Relaxed structures from a DFT study of an adlayer of cod on Ir(111)

They can include metastable forms and reference structures, such as a clean host or a free molecule. Learned potentials proposed many of the starting structures, and made any amorphous part.

A slab (C48H72Ir150), relaxed in rev-vdW-DF2 with the first 100 atoms held:
270
Lattice="13.643 0 0 -6.8215 11.8152 0 0 0 32.5" pbc="T T F"
Ir 1.364 0.788 6
Ir 4.093 0.788 6
Ir 6.821 0.788 6
Ir 9.55 0.788 6
Ir 12.279 0.788 6
Ir 0 3.151 6
Ir 2.729 3.151 6
Ir 5.457 3.151 6
Ir 8.186 3.151 6
Ir 10.914 3.151 6
Ir -1.364 5.514 6
Ir 1.364 5.514 6
Ir 4.093 5.514 6
Ir 6.822 5.514 6
Ir 9.55 5.514 6
Ir -2.729 7.877 6
Ir 0 7.877 6
Ir 2.729 7.877 6
Ir 5.457 7.877 6
Ir 8.186 7.877 6
Ir -4.093 10.24 6
Ir -1.364 10.24 6
Ir 1.364 10.24 6
Ir 4.093 10.24 6
Ir 6.822 10.24 6
Ir 0 0 8.228
Ir 2.729 0 8.228
Ir 5.457 0 8.228
Ir 8.186 0 8.228
Ir 10.914 0 8.228
Ir -1.364 2.363 8.228
Ir 1.364 2.363 8.228
Ir 4.093 2.363 8.228
Ir 6.822 2.363 8.228
Ir 9.55 2.363 8.228
Ir -2.729 4.726 8.228
Ir 0 4.726 8.228
Ir 2.729 4.726 8.228
Ir 5.457 4.726 8.228
Ir 8.186 4.726 8.228
Ir -4.093 7.089 8.228
Ir -1.364 7.089 8.228
Ir 1.364 7.089 8.228
Ir 4.093 7.089 8.228
Ir 6.821 7.089 8.228
Ir -5.457 9.452 8.228
Ir -2.729 9.452 8.228
Ir 0 9.452 8.228
Ir 2.729 9.452 8.228
Ir 5.457 9.452 8.228
Ir 0 1.575 10.456
Ir 2.729 1.575 10.456
Ir 5.457 1.575 10.456
Ir 8.186 1.575 10.456
Ir 10.914 1.575 10.456
Ir -1.364 3.938 10.456
Ir 1.364 3.938 10.456
Ir 4.093 3.938 10.456
Ir 6.822 3.938 10.456
Ir 9.55 3.938 10.456
Ir -2.729 6.301 10.456
Ir 0 6.301 10.456
Ir 2.729 6.301 10.456
Ir 5.457 6.301 10.456
Ir 8.186 6.301 10.456
Ir -4.093 8.665 10.456
Ir -1.364 8.665 10.456
Ir 1.364 8.665 10.456
Ir 4.093 8.665 10.456
Ir 6.821 8.665 10.456
Ir -5.457 11.027 10.456
Ir -2.729 11.027 10.456
Ir 0 11.027 10.456
Ir 2.729 11.027 10.456
Ir 5.457 11.027 10.456
Ir 1.364 0.788 12.684
Ir 4.093 0.788 12.684
Ir 6.821 0.788 12.684
Ir 9.55 0.788 12.684
Ir 12.279 0.788 12.684
Ir 0 3.151 12.684
Ir 2.729 3.151 12.684
Ir 5.457 3.151 12.684
Ir 8.186 3.151 12.684
Ir 10.914 3.151 12.684
Ir -1.364 5.514 12.684
Ir 1.364 5.514 12.684
Ir 4.093 5.514 12.684
Ir 6.822 5.514 12.684
Ir 9.55 5.514 12.684
Ir -2.729 7.877 12.684
Ir 0 7.877 12.684
Ir 2.729 7.877 12.684
Ir 5.457 7.877 12.684
Ir 8.186 7.877 12.684
Ir -4.093 10.24 12.684
Ir -1.364 10.24 12.684
Ir 1.364 10.24 12.684
Ir 4.093 10.24 12.684
Ir 6.822 10.24 12.684
Ir 0.001 0.012 14.907
Ir 5.46 0 14.901
Ir 8.19 0.009 14.908
Ir -1.353 2.355 14.915
Ir 1.359 2.374 14.913
Ir 4.106 2.362 14.894
Ir 6.838 2.36 14.91
Ir 9.538 2.37 14.916
Ir -2.729 4.746 14.909
Ir 0.017 4.724 14.899
Ir 2.714 4.726 14.921
Ir 5.458 4.723 14.884
Ir 8.193 4.745 14.899
Ir -1.385 7.08 14.927
Ir 1.365 7.087 14.91
Ir 4.072 7.083 14.897
Ir 6.825 7.097 14.907
Ir 0.001 9.448 14.908
Ir 8.182 9.438 14.91
Ir -2.725 9.46 14.905
Ir 2.721 9.455 14.9
Ir 5.464 9.451 14.899
Ir -4.078 11.804 14.897
Ir 4.081 11.813 14.892
Ir -4.08 7.073 14.952
Ir 2.72 1.572 17.018
Ir 5.423 6.269 17.041
Ir 4.109 8.684 17.029
Ir 5.487 1.584 17.116
Ir 10.947 1.619 17.051
Ir -1.353 3.957 17.053
Ir 4.088 3.955 17.058
Ir 6.828 3.951 17.056
Ir 9.535 3.968 17.069
Ir -0.017 6.282 17.059
Ir -4.068 8.696 17.074
Ir -1.378 8.681 17.068
Ir 1.372 8.673 17.135
Ir -5.457 11.016 17.064
Ir -0.01 11.014 17.057
Ir 2.719 11.032 17.146
Ir 5.465 11.036 17.052
Ir 0.005 1.575 17.226
Ir 8.239 1.576 17.233
Ir 2.705 6.333 17.215
Ir 8.131 6.336 17.221
Ir 6.807 8.67 17.171
Ir -2.727 11.079 17.241
Ir 1.367 3.898 17.272
Ir -2.717 6.263 17.495
H 10.213 1.656 19.122
C 4.1 0.272 19.198
C 9.191 1.165 19.166
C 5.214 1.272 19.186
C 2.295 6.971 19.233
C 6.855 8.141 19.237
C 1.752 8.366 19.199
C 2.615 11.499 19.23
H 3.125 0.791 19.287
C 0.219 2.021 19.319
C 1.286 3.081 19.315
C 7.688 6.89 19.278
H 4.752 11.49 19.35
H 2.264 2.589 19.447
H 4.315 3.248 19.359
H 2.532 9.089 19.445
H 6.122 0.75 19.523
C -3.063 5.439 19.535
H 1.488 6.303 19.535
H 5.818 7.888 19.476
H -0.764 2.44 19.58
C -2.264 6.621 19.564
H 4.38 7.242 19.574
H 1.73 10.991 19.646
H 7.547 4.778 19.718
H 9.517 5.543 19.738
H -1.205 6.386 19.733
H 8.685 7.132 19.657
H 0.039 9.561 19.669
H -5.542 9.866 19.688
H 6.01 3.154 19.812
H 6.012 5.622 19.79
H -0.203 7.819 19.79
H -3.576 8.311 19.842
H 4.028 9.953 19.773
H 13.412 0.02 19.856
C 5.056 2.612 19.901
H 10.703 3.3 19.895
C 3.904 11.039 19.91
H 1.471 0.382 20.013
H 8.302 2.917 20.024
H -1.404 4.175 20
H 0.45 4.957 19.962
C 0.502 8.622 20.024
H -3.43 10.25 20.015
C 7.078 5.72 20.057
C 3.525 6.804 20.105
C 7.251 9.31 20.125
H 6.404 10.008 20.146
H -1.676 10.476 20.129
C 0.466 0.793 20.195
C 11.168 4.239 20.225
H 3.776 5.736 20.239
C -2.646 10.984 20.237
H 7.387 1.435 20.306
C 8.4 1.849 20.278
C 1.171 4.207 20.328
C -2.703 7.84 20.321
H -1.913 8.592 20.296
H 2.147 4.705 20.395
H 3.271 8.592 21.284
H 11.296 0.616 21.44
H 3.554 2.236 21.396
C 4.606 2.55 21.375
C 4.119 11.392 21.403
C 3.406 7.515 21.465
H 8.555 8.299 21.458
C 7.233 5.75 21.602
C 0.65 8.761 21.561
C 7.656 8.902 21.555
H 3.104 0.282 21.733
C 0.238 0.945 21.731
C 8.976 1.746 21.711
H 10.039 2.016 21.669
H -0.316 3.45 21.683
H 9.652 6.896 21.748
H 1.337 9.6 21.744
C -2.837 11.442 21.702
H 4.634 3.576 21.784
C 0.702 3.858 21.753
C 10.942 4.361 21.765
H 8.308 5.794 21.836
C -3.066 7.486 21.781
H 4.945 10.764 21.774
H -0.708 1.496 21.875
H 9.859 4.502 21.925
H -0.331 9.098 21.942
H 6.902 4.761 21.966
H 4.362 7.407 21.978
H 7.951 9.815 22.103
H -6.764 11.75 22.127
C 5.428 1.62 22.212
H 11.175 3.379 22.202
C 5.163 0.312 22.328
H 8.483 2.528 22.313
H 0.63 4.821 22.274
C 2.302 7.008 22.317
C 1.081 7.552 22.344
H -3.302 8.418 22.317
H -3.091 10.55 22.299
C 2.934 11.268 22.303
C 8.846 0.43 22.414
C 6.499 6.804 22.389
C 6.658 8.136 22.364
C 1.303 1.598 22.562
C 1.527 2.917 22.56
C -1.937 5.378 22.575
C -2.085 6.707 22.589
H 6.317 2.03 22.702
H 2.506 6.124 22.934
H 2.822 10.351 22.888
H -0.976 11.494 22.904
H 0.341 7.093 22.997
H 5.991 8.729 23.002
H 7.985 0.289 23.073
H 5.733 6.41 23.066
H 1.896 0.958 23.22
H 2.318 3.333 23.193
H -1.223 4.955 23.284
H -1.498 7.279 23.311

A slab (C48H72Ir150), relaxed in rev-vdW-DF2 with the first 100 atoms held:
270
Lattice="13.643 0 0 -6.8215 11.8152 0 0 0 32.5" pbc="T T F"
Ir 1.364 0.788 6
Ir 4.093 0.788 6
Ir 6.821 0.788 6
Ir 9.55 0.788 6
Ir 12.279 0.788 6
Ir 0 3.151 6
Ir 2.729 3.151 6
Ir 5.457 3.151 6
Ir 8.186 3.151 6
Ir 10.914 3.151 6
Ir -1.364 5.514 6
Ir 1.364 5.514 6
Ir 4.093 5.514 6
Ir 6.822 5.514 6
Ir 9.55 5.514 6
Ir -2.729 7.877 6
Ir 0 7.877 6
Ir 2.729 7.877 6
Ir 5.457 7.877 6
Ir 8.186 7.877 6
Ir -4.093 10.24 6
Ir -1.364 10.24 6
Ir 1.364 10.24 6
Ir 4.093 10.24 6
Ir 6.822 10.24 6
Ir 0 0 8.228
Ir 2.729 0 8.228
Ir 5.457 0 8.228
Ir 8.186 0 8.228
Ir 10.914 0 8.228
Ir -1.364 2.363 8.228
Ir 1.364 2.363 8.228
Ir 4.093 2.363 8.228
Ir 6.822 2.363 8.228
Ir 9.55 2.363 8.228
Ir -2.729 4.726 8.228
Ir 0 4.726 8.228
Ir 2.729 4.726 8.228
Ir 5.457 4.726 8.228
Ir 8.186 4.726 8.228
Ir -4.093 7.089 8.228
Ir -1.364 7.089 8.228
Ir 1.364 7.089 8.228
Ir 4.093 7.089 8.228
Ir 6.821 7.089 8.228
Ir -5.457 9.452 8.228
Ir -2.729 9.452 8.228
Ir 0 9.452 8.228
Ir 2.729 9.452 8.228
Ir 5.457 9.452 8.228
Ir 0 1.575 10.456
Ir 2.729 1.575 10.456
Ir 5.457 1.575 10.456
Ir 8.186 1.575 10.456
Ir 10.914 1.575 10.456
Ir -1.364 3.938 10.456
Ir 1.364 3.938 10.456
Ir 4.093 3.938 10.456
Ir 6.822 3.938 10.456
Ir 9.55 3.938 10.456
Ir -2.729 6.301 10.456
Ir 0 6.301 10.456
Ir 2.729 6.301 10.456
Ir 5.457 6.301 10.456
Ir 8.186 6.301 10.456
Ir -4.093 8.665 10.456
Ir -1.364 8.665 10.456
Ir 1.364 8.665 10.456
Ir 4.093 8.665 10.456
Ir 6.821 8.665 10.456
Ir -5.457 11.027 10.456
Ir -2.729 11.027 10.456
Ir 0 11.027 10.456
Ir 2.729 11.027 10.456
Ir 5.457 11.027 10.456
Ir 1.364 0.788 12.684
Ir 4.093 0.788 12.684
Ir 6.821 0.788 12.684
Ir 9.55 0.788 12.684
Ir 12.279 0.788 12.684
Ir 0 3.151 12.684
Ir 2.729 3.151 12.684
Ir 5.457 3.151 12.684
Ir 8.186 3.151 12.684
Ir 10.914 3.151 12.684
Ir -1.364 5.514 12.684
Ir 1.364 5.514 12.684
Ir 4.093 5.514 12.684
Ir 6.822 5.514 12.684
Ir 9.55 5.514 12.684
Ir -2.729 7.877 12.684
Ir 0 7.877 12.684
Ir 2.729 7.877 12.684
Ir 5.457 7.877 12.684
Ir 8.186 7.877 12.684
Ir -4.093 10.24 12.684
Ir -1.364 10.24 12.684
Ir 1.364 10.24 12.684
Ir 4.093 10.24 12.684
Ir 6.822 10.24 12.684
Ir -0.007 0.01 14.902
Ir 8.176 0.006 14.887
Ir 10.915 0.02 14.895
Ir 6.806 2.349 14.9
Ir 1.351 2.358 14.902
Ir 4.094 2.356 14.914
Ir 9.551 2.379 14.933
Ir 12.267 2.364 14.905
Ir -0.004 4.738 14.901
Ir 2.737 4.716 14.903
Ir 5.449 4.711 14.908
Ir 8.2 4.727 14.911
Ir 10.894 4.733 14.931
Ir -4.085 7.08 14.941
Ir -1.363 7.085 14.91
Ir 1.368 7.098 14.91
Ir 4.092 7.101 14.904
Ir 6.834 7.082 14.911
Ir 2.735 9.447 14.9
Ir 5.444 9.443 14.898
Ir -5.455 9.456 14.9
Ir -2.731 9.46 14.903
Ir 0.007 9.45 14.902
Ir -4.092 11.807 14.904
Ir -1.386 11.811 14.92
Ir 6.803 3.924 17.031
Ir 5.436 10.989 17.032
Ir 2.716 11.066 17.04
Ir 8.177 1.549 17.072
Ir 2.697 1.575 17.054
Ir -1.365 3.926 17.05
Ir 1.362 3.923 17.054
Ir 0.031 6.305 17.123
Ir 2.744 6.273 17.054
Ir 5.445 6.304 17.065
Ir -4.072 8.617 17.075
Ir -1.341 8.687 17.051
Ir 6.796 8.65 17.052
Ir -5.483 11.03 17.122
Ir -0.018 11.034 17.061
Ir -0.029 1.558 17.166
Ir 5.42 1.553 17.227
Ir 10.918 1.579 17.216
Ir 4.107 3.92 17.224
Ir -2.648 6.296 17.237
Ir 8.187 6.287 17.172
Ir 1.404 8.696 17.157
Ir 9.498 3.936 17.262
Ir 4.085 8.656 17.255
Ir -2.775 10.995 17.262
H -3.823 9.115 18.916
C -3.688 10.27 19.085
C -0.59 1.266 19.208
H 7.604 3.762 19.233
C 8.565 4.334 19.246
C 8.268 5.8 19.249
C -0.334 6.399 19.192
C 1.923 8.824 19.231
H 7.352 9.023 19.21
C -5.087 10.798 19.192
C 11.589 1.571 19.27
C 4.927 1.992 19.286
C 4.609 3.462 19.286
C -1.821 6.202 19.258
C 3.429 8.826 19.304
H 13.213 0.195 19.373
H 6.11 5.917 19.415
H -0.139 7.448 19.45
H 3.987 1.438 19.458
H 5.516 4.047 19.506
H 0.77 4.572 19.456
H 0.194 10.091 19.489
H 11.454 2.609 19.604
H -2.073 5.179 19.569
H 1.544 7.866 19.602
H 3.79 9.818 19.597
H 3.93 11.455 19.562
H -5.08 11.8 19.648
H 1.343 2.01 19.726
H 9.13 6.332 19.654
H 7.01 1.747 19.835
H 3.167 4.942 19.773
H 4.028 6.795 19.8
H 6.968 7.371 19.849
H 1.72 10.925 19.764
H -3.449 7.486 19.942
C 7.567 9.877 19.901
C 1.198 9.971 19.943
H 0.012 3.135 19.995
H 2.588 3.304 20.008
C 0.584 5.509 20.006
C 7.01 6.284 19.953
H -1.841 8.183 19.951
H 6.594 10.374 20.032
C 10.802 0.586 20.12
C 0.313 2.09 20.108
H 9.554 2.69 20.126
H 1.571 5.994 20.053
H -1.774 10.433 20.084
H 9.752 0.905 20.239
C 6.013 1.493 20.242
C 3.459 3.956 20.158
C -2.4 7.265 20.175
H 5.989 0.394 20.27
H 10.435 4.2 20.32
C 4.041 7.801 20.254
C 9.433 3.752 20.355
H 5.099 8.061 20.407
C -2.831 10.316 20.364
H -2.897 9.354 20.879
H 3.455 0.533 20.993
H -4.819 8.542 21.052
C 7.999 9.248 21.24
H 5.56 11.561 21.334
H -0.878 4.667 21.366
C 0.104 5.166 21.434
C 6.838 5.895 21.438
H 2.303 7.316 21.443
C -3.183 11.351 21.425
C 11.424 0.267 21.499
H 6.2 3.162 21.546
H 6.559 4.834 21.459
C 0.973 9.739 21.457
C 0.36 1.728 21.611
C 3.314 7.71 21.62
H 7.157 8.627 21.58
H 0.513 8.745 21.564
H 0.547 0.648 21.701
C 5.98 2.095 21.677
C 3.716 4.146 21.675
C -2.332 6.933 21.687
C 8.938 3.803 21.826
H 4.639 4.73 21.794
H -2.624 5.878 21.786
H 5.969 6.453 21.823
H 0.217 10.467 21.801
H 7.943 3.354 21.862
H 0.799 4.421 21.85
H 1.258 2.213 22.026
H 2.91 4.796 22.049
H 3.943 11.357 21.983
H -2.262 11.481 22.014
H 6.836 1.657 22.219
H 3.838 6.958 22.232
H -3.125 7.504 22.195
C 0.02 6.346 22.349
C 2.186 9.85 22.335
C 11.652 1.434 22.399
C -0.834 2.105 22.44
H 9.597 3.115 22.374
C 7.996 6.068 22.369
C -1.046 7.154 22.422
C 3.209 8.985 22.397
C -5.298 10.201 22.35
C -4.273 11.061 22.409
C 4.77 2.027 22.556
C 3.782 2.93 22.553
C 8.917 5.115 22.551
H 0.899 6.577 22.959
H 8.062 6.991 22.953
H 2.235 10.744 22.967
H 10.833 1.733 23.062
H -0.733 2.951 23.128
H -1.005 8.017 23.095
H 4.051 9.225 23.058
H 7.653 10.205 23.2
H 4.727 1.223 23.295
H 2.971 2.803 23.278
H 9.7 5.281 23.296
H -4.227 11.699 23.3

A slab (C48H72Ir150), relaxed in rev-vdW-DF2 with the first 100 atoms held:
270
Lattice="13.643 0 0 -6.8215 11.8152 0 0 0 32.5" pbc="T T F"
Ir 1.364 0.788 6
Ir 4.093 0.788 6
Ir 6.821 0.788 6
Ir 9.55 0.788 6
Ir 12.279 0.788 6
Ir 0 3.151 6
Ir 2.729 3.151 6
Ir 5.457 3.151 6
Ir 8.186 3.151 6
Ir 10.914 3.151 6
Ir -1.364 5.514 6
Ir 1.364 5.514 6
Ir 4.093 5.514 6
Ir 6.822 5.514 6
Ir 9.55 5.514 6
Ir -2.729 7.877 6
Ir 0 7.877 6
Ir 2.729 7.877 6
Ir 5.457 7.877 6
Ir 8.186 7.877 6
Ir -4.093 10.24 6
Ir -1.364 10.24 6
Ir 1.364 10.24 6
Ir 4.093 10.24 6
Ir 6.822 10.24 6
Ir 0 0 8.228
Ir 2.729 0 8.228
Ir 5.457 0 8.228
Ir 8.186 0 8.228
Ir 10.914 0 8.228
Ir -1.364 2.363 8.228
Ir 1.364 2.363 8.228
Ir 4.093 2.363 8.228
Ir 6.822 2.363 8.228
Ir 9.55 2.363 8.228
Ir -2.729 4.726 8.228
Ir 0 4.726 8.228
Ir 2.729 4.726 8.228
Ir 5.457 4.726 8.228
Ir 8.186 4.726 8.228
Ir -4.093 7.089 8.228
Ir -1.364 7.089 8.228
Ir 1.364 7.089 8.228
Ir 4.093 7.089 8.228
Ir 6.821 7.089 8.228
Ir -5.457 9.452 8.228
Ir -2.729 9.452 8.228
Ir 0 9.452 8.228
Ir 2.729 9.452 8.228
Ir 5.457 9.452 8.228
Ir 0 1.575 10.456
Ir 2.729 1.575 10.456
Ir 5.457 1.575 10.456
Ir 8.186 1.575 10.456
Ir 10.914 1.575 10.456
Ir -1.364 3.938 10.456
Ir 1.364 3.938 10.456
Ir 4.093 3.938 10.456
Ir 6.822 3.938 10.456
Ir 9.55 3.938 10.456
Ir -2.729 6.301 10.456
Ir 0 6.301 10.456
Ir 2.729 6.301 10.456
Ir 5.457 6.301 10.456
Ir 8.186 6.301 10.456
Ir -4.093 8.665 10.456
Ir -1.364 8.665 10.456
Ir 1.364 8.665 10.456
Ir 4.093 8.665 10.456
Ir 6.821 8.665 10.456
Ir -5.457 11.027 10.456
Ir -2.729 11.027 10.456
Ir 0 11.027 10.456
Ir 2.729 11.027 10.456
Ir 5.457 11.027 10.456
Ir 1.364 0.788 12.684
Ir 4.093 0.788 12.684
Ir 6.821 0.788 12.684
Ir 9.55 0.788 12.684
Ir 12.279 0.788 12.684
Ir 0 3.151 12.684
Ir 2.729 3.151 12.684
Ir 5.457 3.151 12.684
Ir 8.186 3.151 12.684
Ir 10.914 3.151 12.684
Ir -1.364 5.514 12.684
Ir 1.364 5.514 12.684
Ir 4.093 5.514 12.684
Ir 6.822 5.514 12.684
Ir 9.55 5.514 12.684
Ir -2.729 7.877 12.684
Ir 0 7.877 12.684
Ir 2.729 7.877 12.684
Ir 5.457 7.877 12.684
Ir 8.186 7.877 12.684
Ir -4.093 10.24 12.684
Ir -1.364 10.24 12.684
Ir 1.364 10.24 12.684
Ir 4.093 10.24 12.684
Ir 6.822 10.24 12.684
Ir -0.006 0.009 14.915
Ir 5.46 0.003 14.901
Ir 8.19 0.015 14.905
Ir 10.922 0.007 14.898
Ir -1.358 2.356 14.925
Ir 1.347 2.376 14.915
Ir 4.104 2.354 14.888
Ir 6.836 2.357 14.911
Ir 9.554 2.359 14.913
Ir -2.722 4.733 14.898
Ir 0.006 4.736 14.93
Ir 2.709 4.722 14.904
Ir 5.457 4.723 14.884
Ir 8.19 4.735 14.892
Ir -1.366 7.088 14.918
Ir 1.348 7.092 14.924
Ir 4.082 7.105 14.906
Ir 6.821 7.098 14.899
Ir 9.546 7.088 14.914
Ir 0.008 9.447 14.902
Ir 2.732 9.443 14.908
Ir 5.447 9.441 14.931
Ir 8.173 9.442 14.901
Ir -2.728 9.467 14.905
Ir -4.081 11.808 14.901
Ir 2.72 1.57 17.017
Ir 4.098 3.941 17.046
Ir 9.534 3.953 17.049
Ir 5.426 6.267 17.039
Ir 2.745 11.019 17.036
Ir -1.376 3.926 17.055
Ir 6.825 3.941 17.052
Ir -2.753 6.253 17.14
Ir 2.694 6.254 17.063
Ir -4.076 8.703 17.054
Ir -1.375 8.719 17.054
Ir -5.453 11.015 17.063
Ir 0.015 11.018 17.058
Ir 5.459 11.014 17.078
Ir 0.008 1.572 17.215
Ir 5.482 1.579 17.152
Ir 8.226 1.576 17.213
Ir 10.912 1.551 17.191
Ir 1.374 3.914 17.246
Ir 8.154 6.324 17.173
Ir 4.068 8.6 17.234
Ir 1.388 8.687 17.191
Ir 6.834 8.665 17.183
Ir -0.076 6.365 17.264
Ir -2.708 11.076 17.253
C 4.221 0.135 19.25
C 5.239 1.247 19.243
H 2.369 2.487 19.242
C 1.429 3.073 19.241
C -2.358 6.116 19.209
C 7.798 6.818 19.228
C 7.039 8.118 19.243
C 8.876 1.434 19.275
C 10.38 1.462 19.261
C 0.332 2.046 19.298
C -0.96 6.642 19.276
C 3.455 8.355 19.302
C 1.984 8.662 19.255
H 3.218 0.57 19.359
H 4.099 3.095 19.364
H 3.232 6.202 19.402
H 8.483 0.445 19.537
H -1.895 4.05 19.549
H 5.998 7.935 19.527
H -1.918 8.522 19.528
H 6.202 0.864 19.619
H 10.725 2.434 19.636
H -0.625 2.482 19.63
H 7.551 4.722 19.594
H 6.05 5.609 19.634
H -3.061 6.869 19.595
H 8.818 6.949 19.622
H 1.42 7.776 19.576
H 4.112 11.2 19.565
H -5.157 9.686 19.7
H 0.657 10.322 19.748
H -6.625 11.749 19.697
H -0.28 5.96 19.807
H -0.197 8.623 19.814
H 4.033 9.153 19.8
H 7.226 2.627 19.914
H 5.719 3.241 19.948
H 10.059 4.492 19.872
C 7.109 5.663 19.943
H 2.372 10.646 19.884
C 11.084 0.369 20.044
H 12.153 0.548 19.981
C 4.866 2.55 19.954
C -2.547 4.839 19.979
H 1.134 5.086 19.982
C 3.674 7.024 20.013
C -1.061 7.986 19.973
H -3.058 9.989 19.988
H 1.752 0.606 20.071
C 0.677 0.812 20.144
H 8.776 3.424 20.055
H 4.739 6.792 20.112
C 7.586 9.218 20.14
C 1.616 9.882 20.081
C 8.265 2.466 20.197
H 6.819 10.004 20.212
C 1.558 4.139 20.339
H -1.38 10.498 20.256
C -2.425 10.842 20.278
H 2.629 4.349 20.482
H 3.308 1.961 21.296
H 1.922 6.886 21.295
C 4.31 2.399 21.382
C 3.018 6.941 21.422
C 10.654 0.246 21.528
H -0.145 3.496 21.49
C -2.171 5.008 21.471
H -1.105 5.259 21.509
C 7.228 5.692 21.484
C -1.262 7.882 21.519
H 8.761 7.988 21.467
H 2.813 11.657 21.544
C 0.271 0.875 21.643
C 7.936 8.706 21.556
C 1.502 9.613 21.605
H -0.683 1.417 21.693
C 8.287 2.102 21.701
C 0.883 3.825 21.701
H 8.3 5.765 21.718
H 0.79 8.793 21.728
C -2.821 11.221 21.726
H -3.801 11.725 21.692
H 7.937 1.059 21.81
H 4.169 3.413 21.793
H 6.891 4.712 21.862
H 3.324 5.981 21.871
H -0.426 7.265 21.904
H -1.103 8.893 21.919
H -2.296 4.041 21.973
H 4.482 11.302 21.991
H 6.882 11.662 21.981
C -2.53 7.37 22.143
H 1.025 10.497 22.063
H 7.527 2.726 22.188
H 0.804 4.784 22.243
C -2.91 6.086 22.187
C 6.459 6.769 22.197
C 6.77 8.072 22.246
H -5.332 9.557 22.15
C 5.11 1.577 22.342
H -2.983 10.284 22.282
C 10.641 1.493 22.357
C 9.581 2.307 22.427
C 3.35 8.062 22.36
C 2.716 9.24 22.409
C 4.985 0.251 22.479
C 1.233 1.516 22.601
C 1.514 2.825 22.617
H 5.553 6.434 22.71
H -3.121 8.105 22.696
H 9.857 5.814 22.781
H 6.096 8.751 22.778
H 11.521 1.734 22.961
H 5.834 2.097 22.972
H 9.639 3.192 23.071
H 4.167 7.898 23.063
H 3.052 9.964 23.156
H -1.19 11.55 23.198
H 1.739 0.866 23.321
H 2.241 3.198 23.344
